Relaxed surfaces of MnAl3N4 (P-43m)

Miller indices refer to the conventional cell with roughly a = 4.4 Å. A slab's termination, or an adsorbate's site, needn't be the most stable one. Unless it was free, the lattice is the bulk crystal's, which may come from another functional.

A (111) slab (15 Al, 5 Mn and 20 N atoms, net moment 19 μB), relaxed in r2SCAN with the first 8 atoms held:
40
Lattice="6.2455 0 0 3.1228 5.4088 0 0 0 25.1357" pbc="T T F"
N 3.123 0.055 12.239
N 1.609 2.677 12.239
N 4.637 2.677 12.239
N 0 0 12.317
Al 1.561 0.901 12.896
Al 4.684 0.901 12.896
Al 3.123 3.606 12.896
Mn 6.246 3.606 12.896
N 1.636 0.945 7.417
N 4.609 0.945 7.417
N 3.123 3.519 7.417
N 6.246 3.606 7.425
Mn 3.123 1.803 7.793
Al 6.246 1.842 7.799
Al 4.718 4.488 7.799
Al 7.773 4.488 7.799
N 3.123 1.803 9.712
N 6.246 1.816 9.778
N 4.695 4.501 9.778
N 7.796 4.501 9.778
Mn 0 0 10.372
Al 3.123 0.01 10.36
Al 1.57 2.699 10.36
Al 4.676 2.699 10.36
N 1.493 0.862 14.808
N 4.752 0.862 14.808
N 3.123 3.685 14.808
N 6.246 3.606 14.975
Al 6.246 1.791 15.401
Al 4.674 4.513 15.401
Al 7.817 4.513 15.401
Mn 3.123 1.803 15.451
N 6.246 1.853 17.413
N 4.727 4.482 17.413
N 7.764 4.482 17.413
N 3.123 1.803 17.836
Al 4.699 2.713 17.772
Al 7.792 2.713 17.772
Al 6.246 5.392 17.772
Mn 0 0 18.135

A (110) slab (12 Al, 4 Mn and 16 N atoms, net moment 16 μB), relaxed in r2SCAN with the first 16 atoms held:
32
Lattice="4.4162 0 0 0 6.2455 0 0 0 25.2571" pbc="T T F"
Al 2.208 1.561 10.31
N 1.138 3.123 10.263
Al 2.208 4.684 10.31
N 1.138 0 10.358
Al 0 0 11.872
N 3.279 1.514 11.872
Mn 0 3.123 11.872
N 3.279 4.732 11.872
N 1.138 0 13.386
Al 2.208 1.561 13.433
Al 2.208 4.684 13.433
N 1.138 3.123 13.481
Mn 0 0 14.994
N 3.279 1.609 14.994
Al 0 3.123 14.994
N 3.279 4.637 14.994
N 1.273 0 7.185
N 1.134 3.123 7.223
Al 2.042 1.598 7.424
Al 2.042 4.648 7.424
Mn 0.085 0 8.695
Al 0 3.123 8.718
N 3.31 1.609 8.771
N 3.31 4.636 8.771
Al 2.247 1.57 16.588
N 1.13 3.123 16.564
Al 2.247 4.675 16.588
N 1.25 0 16.686
Al 4.304 0 17.881
Mn 4.364 3.123 18.045
N 3.433 1.567 18.06
N 3.433 4.678 18.06

A (221) slab (21 Al, 7 Mn and 28 N atoms, net moment 28 μB), relaxed in r2SCAN with the first 20 atoms held:
56
Lattice="6.2455 0 0 3.1228 9.3683 0 0 0 24.2277" pbc="T T F"
Al 3.123 2.082 10.463
Mn 6.246 2.082 10.463
N 6.246 7.854 10.798
N 3.123 7.823 10.887
Al 4.684 8.848 11.199
Al 7.807 8.848 11.199
N 4.637 5.173 11.556
N 7.854 5.173 11.556
Al 3.123 6.246 11.935
Mn 6.246 6.246 11.935
N 3.123 2.65 12.27
N 6.246 2.618 12.359
Al 1.561 3.643 12.671
Al 4.684 3.643 12.671
N 4.637 9.337 13.028
N 7.854 9.337 13.028
Mn 3.123 1.041 13.408
Al 6.246 1.041 13.408
N 3.123 6.813 13.742
N 6.246 6.782 13.832
N 1.558 2.109 7.297
N 4.687 2.109 7.297
Mn 3.123 2.939 7.614
Al 6.246 2.909 7.72
N 6.246 8.899 8.043
N 3.123 8.82 8.141
Al 1.591 0.46 8.24
Al 4.655 0.46 8.24
N 4.593 6.382 8.798
N 7.898 6.382 8.798
Al 6.246 7.329 8.932
Mn 3.123 7.319 9.006
N 6.246 3.856 9.274
N 3.123 3.657 9.359
Al 4.662 4.753 9.707
Al 7.829 4.753 9.707
N 1.599 1.025 10.125
N 4.646 1.025 10.125
Al 4.669 7.781 14.089
Al 7.822 7.781 14.089
N 1.5 4.116 14.498
N 4.746 4.116 14.498
Al 6.246 5.171 14.89
Mn 3.123 5.216 15.015
N 6.246 1.62 15.318
Al 1.558 2.567 15.387
Al 4.687 2.567 15.387
N 3.123 1.684 15.744
N 4.755 8.257 16.032
N 7.736 8.257 16.032
Al 6.246 9.255 16.055
Mn 3.123 9.3 16.42
N 6.246 5.665 16.695
Al 4.708 6.565 16.829
Al 7.783 6.565 16.829
N 3.123 5.818 17.01

A (331) slab (33 Al, 11 Mn and 44 N atoms, net moment 44 μB), relaxed in r2SCAN with the first 32 atoms held:
88
Lattice="6.2455 0 0 3.1228 13.6118 0 0 0 25.6857" pbc="T T F"
N 1.609 6.057 11.193
N 4.637 6.057 11.193
N 6.246 12.939 11.162
N 3.123 12.917 11.254
Al 1.561 0.358 11.454
Al 4.684 0.358 11.454
Al 3.123 7.164 11.454
Mn 6.246 7.164 11.454
N 3.123 3.626 12.175
N 4.637 10.355 12.206
N 7.854 10.355 12.206
N 6.246 3.604 12.267
Al 1.561 4.657 12.467
Al 4.684 4.657 12.467
Al 3.123 11.463 12.467
Mn 6.246 11.463 12.467
N 1.514 1.042 13.219
N 4.732 1.042 13.219
N 3.123 7.924 13.188
N 6.246 7.902 13.281
Mn 3.123 2.149 13.48
Al 6.246 2.149 13.48
Al 4.684 8.955 13.48
Al 7.807 8.955 13.48
N 1.514 5.34 14.232
N 4.732 5.34 14.232
N 3.123 12.223 14.201
N 6.246 12.201 14.294
Mn 3.123 6.448 14.493
Al 6.246 6.448 14.493
Al 4.684 13.254 14.493
Al 7.807 13.254 14.493
N 1.554 2.541 7.278
N 4.691 2.541 7.278
Mn 3.123 3.394 7.51
Al 6.246 3.371 7.624
N 3.123 0.073 8.322
N 4.674 6.913 8.263
N 7.817 6.913 8.263
N 6.246 0.004 8.415
Al 1.587 1.014 8.407
Al 4.658 1.014 8.407
Mn 3.123 7.82 8.489
Al 6.246 7.73 8.628
N 6.246 4.447 9.093
N 3.123 4.311 9.167
N 4.593 11.258 9.325
N 7.898 11.258 9.325
Al 1.573 5.408 9.404
Al 4.673 5.408 9.404
Mn 3.123 12.214 9.438
Al 6.246 12.213 9.366
N 6.246 8.819 10.074
N 1.598 1.79 10.224
N 4.648 1.79 10.224
N 3.123 8.623 10.195
Al 4.665 9.746 10.415
Al 7.826 9.746 10.415
Al 3.123 2.87 10.456
Mn 6.246 2.856 10.459
N 6.246 2.889 15.245
N 4.728 9.661 15.241
N 7.763 9.661 15.241
N 3.123 2.896 15.364
Al 1.561 3.914 15.47
Al 4.685 3.914 15.47
Al 6.246 10.745 15.534
Mn 3.123 10.841 15.609
N 1.623 0.325 16.258
N 4.623 0.325 16.258
N 6.246 7.259 16.321
Al 4.685 8.207 16.287
Al 7.806 8.207 16.287
Al 3.123 1.391 16.551
Mn 6.246 1.437 16.633
N 3.123 7.364 16.737
N 1.63 4.622 17.342
N 4.616 4.622 17.342
Al 3.123 5.613 17.255
N 6.246 11.456 17.264
Al 4.72 12.405 17.289
Al 7.771 12.405 17.289
N 3.123 11.612 17.412
Mn 6.246 5.707 17.61
N 3.123 2.104 18.299
Al 1.598 3.015 18.296
Al 4.647 3.015 18.296
N 6.246 2.282 18.457

A (110) slab (24 Al, 8 Mn and 32 N atoms, net moment 32 μB), relaxed in r2SCAN:
64
Lattice="6.2455 0 0 0 8.8325 0 0 0 26.866" pbc="T T F"
N 3.123 7.756 7.157
N 0 7.727 7.341
Al 1.605 6.902 7.458
Al 4.64 6.902 7.458
Al 3.123 0.041 8.668
Mn 0 0.055 8.746
Mn 0 4.329 8.733
N 1.621 5.522 8.665
N 4.625 5.522 8.665
N 1.48 0.975 8.843
N 4.765 0.975 8.843
Al 3.123 4.56 9.019
N 3.123 3.133 10.119
N 3.123 7.668 10.183
Al 1.528 2.153 10.329
Al 4.717 2.153 10.329
Al 1.563 6.639 10.317
Al 4.683 6.639 10.317
N 0 7.752 10.258
N 0 3.223 10.373
N 1.489 5.553 11.816
N 4.756 5.553 11.816
Al 0 0.009 11.894
N 1.512 1.126 11.918
N 4.733 1.126 11.918
Al 0 4.396 11.862
Mn 3.123 4.364 11.869
Mn 3.123 8.814 11.858
N 0 7.657 13.329
N 0 3.279 13.399
Al 1.553 6.61 13.388
Al 4.692 6.61 13.388
Al 1.569 2.193 13.478
Al 4.676 2.193 13.478
N 3.123 3.241 13.537
N 3.123 7.695 13.467
N 1.611 5.542 14.948
N 4.635 5.542 14.948
N 1.633 1.137 15.05
N 4.612 1.137 15.05
Mn 0 4.398 15.008
Al 3.123 4.425 14.972
Mn 0 8.78 14.997
Al 3.123 8.812 15.004
Al 1.56 2.223 16.549
Al 4.685 2.223 16.549
Al 1.595 6.569 16.537
Al 4.651 6.569 16.537
N 3.123 7.639 16.493
N 3.123 3.336 16.608
N 0 3.252 16.683
N 0 7.549 16.747
Al 0 0.144 17.847
N 1.643 5.391 18.023
N 4.603 5.391 18.023
Mn 3.123 4.471 18.12
Mn 3.123 8.746 18.133
N 1.502 1.105 18.201
N 4.744 1.105 18.201
Al 0 4.457 18.198
Al 1.517 2.486 19.408
Al 4.728 2.486 19.408
N 3.123 3.31 19.525
N 0 3.34 19.709
